Relaxed surfaces of Hf2PdSb4Zr2Os2Pt (R3m)

Miller indices refer to the conventional cell with roughly a = 4.5 Å, c = 43.6 Å. A slab's termination, or an adsorbate's site, needn't be the most stable one. Unless it was free, the lattice is the bulk crystal's, which may come from another functional.

A (0001) slab (2 Hf, 2 Os, 1 Pd, 1 Pt, 4 Sb and 2 Zr atoms), relaxed in r2SCAN with the first 6 atoms held:
12
Lattice="4.495 0 0 -2.2475 3.8928 0 0 0 27.7623" pbc="T T F"
Sb 0 2.595 11.264
Os 2.248 1.298 12.051
Hf 0 0 12.965
Sb 2.248 1.298 14.758
Pt 0 0 15.764
Zr 0 2.595 16.704
Sb 0 0 7.692
Pd 0 2.595 8.487
Zr 2.248 1.298 9.361
Sb 0 0 18.588
Os 0 2.595 19.314
Hf 2.248 1.298 20.206

A (11-20) slab (10 Hf, 10 Os, 5 Pd, 5 Pt, 20 Sb and 10 Zr atoms), relaxed in r2SCAN:
60
Lattice="7.7856 0 0 2.5952 14.5765 0 0 0 23.99" pbc="T T F"
Sb 5.092 1.896 7.337
Sb 7.717 5.617 7.319
Sb 2.516 9.182 7.311
Sb 5.092 12.895 7.32
Pd 7.781 2.774 7.616
Zr 2.605 3.799 7.582
Hf 5.175 7.273 7.608
Zr 7.789 11.056 7.572
Hf 10.321 14.546 7.625
Os 2.648 6.353 7.658
Pt 5.209 10.045 7.681
Os 7.806 13.634 7.667
Sb 1.348 1.808 9.739
Zr 6.523 3.714 9.693
Os 6.472 6.393 9.748
Hf 1.355 7.237 9.693
Zr 3.907 11.013 9.714
Hf 6.521 14.528 9.697
Pd 3.91 2.79 9.76
Sb 3.939 5.533 9.798
Sb 6.553 9.051 9.765
Pt 9.092 10.072 9.762
Sb 9.102 12.836 9.806
Os 3.845 13.699 9.753
Hf 7.778 0.022 11.995
Sb 5.196 1.804 11.995
Pd 7.795 2.79 11.995
Zr 2.596 3.703 11.995
Sb 7.803 5.569 11.995
Os 2.62 6.342 11.995
Hf 5.202 7.293 11.995
Sb 2.605 9.057 11.995
Pt 5.199 10.072 11.995
Zr 7.78 10.995 11.995
Sb 5.189 12.884 11.995
Os 7.787 13.645 11.995
Pd 3.91 2.79 14.23
Sb 3.939 5.533 14.192
Os 6.472 6.393 14.242
Sb 6.553 9.051 14.225
Pt 9.092 10.072 14.228
Sb 9.102 12.836 14.184
Os 3.845 13.699 14.237
Sb 1.348 1.808 14.251
Zr 6.523 3.714 14.297
Hf 1.355 7.237 14.297
Zr 3.907 11.013 14.276
Hf 6.521 14.528 14.293
Os 2.648 6.353 16.332
Pt 5.209 10.045 16.309
Os 7.806 13.634 16.323
Pd 7.781 2.774 16.374
Zr 2.605 3.799 16.408
Hf 5.175 7.273 16.382
Zr 7.789 11.056 16.418
Hf 10.321 14.546 16.365
Sb 5.092 1.896 16.653
Sb 7.717 5.617 16.671
Sb 2.516 9.182 16.679
Sb 5.092 12.895 16.67

A (0001) slab (2 Hf, 2 Os, 1 Pd, 1 Pt, 4 Sb and 2 Zr atoms), relaxed in r2SCAN with the first 6 atoms held:
12
Lattice="4.495 0 0 -2.2475 3.8928 0 0 0 27.7835" pbc="T T F"
Sb 0 2.595 11.318
Os 2.248 1.298 12.093
Hf 0 0 13.004
Sb 2.248 1.298 14.819
Pd 0 0 15.799
Zr 0 2.595 16.731
Sb 0 0 7.641
Pt 0 2.595 8.532
Zr 2.248 1.298 9.395
Sb 0 0 18.593
Os 0 2.595 19.326
Hf 2.248 1.298 20.22

A (10-14) slab (6 Hf, 6 Os, 3 Pd, 3 Pt, 12 Sb and 6 Zr atoms), relaxed in r2SCAN with the first 12 atoms held:
36
Lattice="4.495 0 0 0 15.473 0 0 0 24.2168" pbc="T T F"
Sb 2.248 3.948 11.175
Sb 0 7.675 11.226
Sb 2.248 11.707 11.167
Sb 0 15.44 11.216
Pd 2.248 1.326 12.109
Os 0 5.125 12.134
Pt 2.248 9.058 12.111
Os 0 12.872 12.13
Zr 0 2.639 13.019
Hf 2.248 6.421 13.05
Zr 0 10.378 13.018
Hf 2.248 14.166 13.047
Sb 0 2.656 7.684
Sb 2.248 6.417 7.677
Sb 0 10.39 7.671
Sb 2.248 14.161 7.711
Pd 0 0.028 8.5
Os 2.248 3.87 8.46
Pt 0 7.758 8.527
Os 2.248 11.612 8.461
Zr 2.248 1.332 9.336
Zr 2.248 9.07 9.34
Hf 0 5.15 9.368
Hf 0 12.891 9.368
Sb 0 12.976 14.845
Sb 2.248 1.312 14.896
Sb 0 5.223 14.859
Sb 2.248 9.016 14.902
Pd 0 2.619 15.826
Os 2.248 6.456 15.768
Pt 0 10.352 15.845
Os 2.248 14.203 15.757
Zr 2.248 3.965 16.609
Hf 0 7.713 16.608
Zr 2.248 11.679 16.603
Hf 0 15.426 16.603

A (10-17) slab (8 Hf, 8 Os, 4 Pd, 4 Pt, 16 Sb and 8 Zr atoms), relaxed in r2SCAN with the first 19 atoms held:
48
Lattice="4.495 0 0 -2.2475 17.1749 0 0 0 28.6565" pbc="T T F"
Sb 2.248 4.267 11.722
Hf 0 10.998 12.115
Pt 0 5.807 12.291
Sb 0 0.616 12.469
Zr 2.248 7.291 12.896
Os 2.248 1.97 13.154
Sb 0 13.91 13.358
Hf 0 3.432 13.772
Pd 2.248 15.429 13.94
Sb 2.248 10.253 14.108
Zr 0 16.906 14.549
Os 0 11.597 14.799
Sb 0 6.326 15.026
Hf 2.248 13.057 15.419
Pt 2.248 7.866 15.595
Sb 2.248 2.675 15.772
Zr 0 9.35 16.199
Os 0 4.029 16.457
Sb 2.248 15.969 16.662
Sb 2.248 6.302 7.585
Os 0 7.494 8.298
Sb 0 2.316 8.535
Hf 2.247 9.06 8.928
Pt 2.247 3.811 9.058
Sb 0 15.78 9.376
Zr 0 5.324 9.571
Os 2.248 17.151 9.835
Sb 2.248 11.856 9.956
Hf 2.247 1.426 10.44
Pd 0 13.361 10.68
Sb 0 8.211 10.853
Zr 2.248 14.782 11.215
Os 2.248 9.504 11.506
Hf 2.248 5.493 17.058
Pd 2.248 0.276 17.22
Sb 0 12.303 17.437
Zr 0 1.755 17.861
Os 2.247 13.682 18.085
Sb 2.248 8.424 18.329
Hf 0 15.079 18.73
Pt 0 9.937 18.97
Sb 0 4.738 19.052
Zr 2.247 11.394 19.431
Os 2.248 6.088 19.726
Sb 2.248 0.759 20.007
Hf 0 7.536 20.273
Pd 0 2.408 20.422
Zr 2.248 3.855 20.988

A (1 0 -1 10) slab (8 Hf, 8 Os, 4 Pd, 4 Pt, 16 Sb and 8 Zr atoms), relaxed in r2SCAN with the first 20 atoms held:
48
Lattice="4.495 0 0 0 19.5154 0 0 0 25.939" pbc="T T F"
Os 0 5.029 10.862
Os 2.248 14.778 10.87
Hf 2.248 6.573 11.225
Hf 0 16.324 11.231
Sb 2.248 9.654 11.957
Sb 0 19.389 11.977
Pt 2.248 1.487 12.278
Pd 0 11.249 12.274
Zr 0 3.052 12.622
Zr 2.248 12.808 12.624
Sb 0 6.176 13.315
Sb 2.248 15.916 13.331
Os 2.248 7.617 13.77
Os 0 17.367 13.777
Hf 0 9.161 14.133
Hf 2.248 18.912 14.139
Sb 2.248 2.461 14.885
Sb 0 12.242 14.865
Pt 0 4.076 15.185
Pd 2.248 13.837 15.182
Sb 0 1.155 7.607
Sb 2.248 10.919 7.604
Os 2.248 2.426 8.081
Os 0 12.174 8.093
Hf 0 4.103 8.415
Hf 2.248 13.85 8.426
Sb 0 7.067 8.933
Sb 2.248 16.813 8.916
Pd 2.248 8.681 9.402
Pt 0 18.429 9.454
Zr 2.248 0.454 9.705
Zr 0 10.208 9.701
Sb 2.248 3.596 10.456
Sb 0 13.343 10.474
Zr 2.248 5.628 15.541
Zr 0 15.388 15.55
Sb 2.248 8.805 16.206
Sb 0 18.541 16.226
Os 2.248 0.458 16.681
Os 0 10.225 16.666
Hf 0 2.019 17.054
Hf 2.248 11.758 17.052
Sb 2.248 14.77 17.846
Sb 0 4.989 17.912
Pt 2.248 6.722 17.935
Pd 0 16.465 17.965
Zr 0 8.207 18.301
Zr 2.248 17.983 18.287

A (1 0 -1 16) slab (10 Hf, 10 Os, 5 Pd, 5 Pt, 20 Sb and 10 Zr atoms), relaxed in r2SCAN with the first 12 atoms held:
60
Lattice="4.495 0 0 0 25.3676 0 0 0 24.09" pbc="T T F"
Pd 2.248 4.671 12.034
Zr 0 6.269 12.017
Sb 0 9.456 11.994
Pt 2.248 17.352 12.039
Zr 0 18.954 12.015
Sb 0 22.154 11.974
Sb 0 3.046 12.091
Os 2.248 10.971 12.095
Hf 0 12.558 12.093
Sb 0 15.712 12.116
Os 2.248 23.661 12.086
Hf 0 25.247 12.085
Sb 0 2.895 7.316
Sb 0 15.626 7.314
Sb 0 9.305 7.476
Sb 0 22.013 7.489
Hf 0 6.136 7.702
Zr 0 12.566 7.655
Os 2.248 17.272 7.742
Hf 0 18.847 7.689
Pd 2.248 23.708 7.707
Zr 0 25.243 7.693
Os 2.248 4.571 7.754
Pt 2.248 11.039 7.755
Zr 2.248 3.139 9.711
Zr 2.248 15.823 9.712
Pd 0 1.452 9.806
Sb 2.248 6.286 9.767
Hf 2.248 9.362 9.827
Pt 0 14.126 9.803
Sb 2.248 18.981 9.754
Os 0 20.437 9.849
Hf 2.248 22.054 9.821
Os 0 7.741 9.857
Sb 2.248 12.562 9.934
Sb 2.248 25.241 9.892
Pd 0 7.839 14.246
Sb 2.248 12.652 14.229
Sb 2.248 25.354 14.202
Os 0 1.423 14.337
Sb 2.248 6.275 14.271
Zr 2.248 9.464 14.302
Os 0 14.105 14.343
Sb 2.248 18.942 14.298
Pt 0 20.521 14.257
Zr 2.248 22.144 14.293
Hf 2.248 3.094 14.38
Hf 2.248 15.776 14.388
Os 2.248 4.704 16.344
Hf 0 6.16 16.438
Pd 2.248 11.025 16.416
Zr 0 12.652 16.428
Os 2.248 17.386 16.357
Pt 2.248 23.713 16.38
Zr 0 25.315 16.441
Hf 0 18.857 16.453
Sb 0 3.017 16.671
Sb 0 9.311 16.653
Sb 0 15.694 16.691
Sb 0 21.989 16.718

A (11-23) slab (10 Hf, 10 Os, 5 Pd, 5 Pt, 20 Sb and 10 Zr atoms), relaxed in r2SCAN with the first 22 atoms held:
60
Lattice="7.7856 0 0 -1.2976 14.7487 0 0 0 25.9643" pbc="T T F"
Sb 1.298 11.712 11.118
Os 3.893 12.477 11.236
Hf 6.488 13.378 11.375
Sb 5.19 0.422 11.651
Pd 0 1.391 11.8
Zr 2.595 2.312 11.943
Sb 0 4.142 12.225
Os 2.595 4.92 12.345
Hf 5.19 5.823 12.484
Sb 2.595 7.595 12.757
Pt 5.19 8.589 12.91
Zr 0 9.518 13.054
Sb 5.19 11.369 13.339
Os 0 12.134 13.457
Hf 2.595 13.035 13.596
Sb 1.298 0.08 13.872
Pd 3.893 1.049 14.022
Zr 6.488 1.97 14.164
Sb 3.893 3.799 14.446
Os 6.488 4.577 14.566
Hf 1.298 5.481 14.705
Sb 6.488 7.253 14.978
Sb -0.169 4.905 7.649
Zr 2.228 3.126 7.851
Os 2.569 5.614 8.103
Sb 2.506 8.46 8.139
Hf 5.108 6.511 8.184
Pt 5.21 9.228 8.633
Zr -0.002 10.263 8.691
Sb 5.125 12.089 8.714
Os 0.012 12.802 9.165
Hf 2.621 13.703 9.222
Sb 1.27 0.802 9.38
Pd 3.93 1.716 9.568
Zr 6.587 2.678 9.607
Sb 3.922 4.414 10.04
Os 6.44 5.282 10.151
Hf 1.319 6.16 10.245
Sb 6.533 7.929 10.56
Pt 1.288 8.952 10.709
Zr 3.896 9.861 10.795
Pt 1.272 8.269 15.119
Zr 3.883 9.163 15.304
Sb 1.285 11.004 15.498
Os 3.843 11.817 15.689
Hf 6.496 12.686 15.834
Sb 3.959 14.531 16.092
Pd 0.036 0.712 16.207
Zr 2.529 1.696 16.39
Os 2.588 4.309 16.652
Sb -0.085 3.49 16.82
Hf 5.148 5.15 16.836
Pt 5.218 7.904 17.194
Sb 2.518 7.015 17.395
Zr 0.026 8.889 17.43
Os 0.005 11.535 17.76
Sb 5.15 10.593 17.936
Hf 2.607 12.235 17.908
Pd 3.857 0.15 18.3
Sb 0.04 14.131 18.314
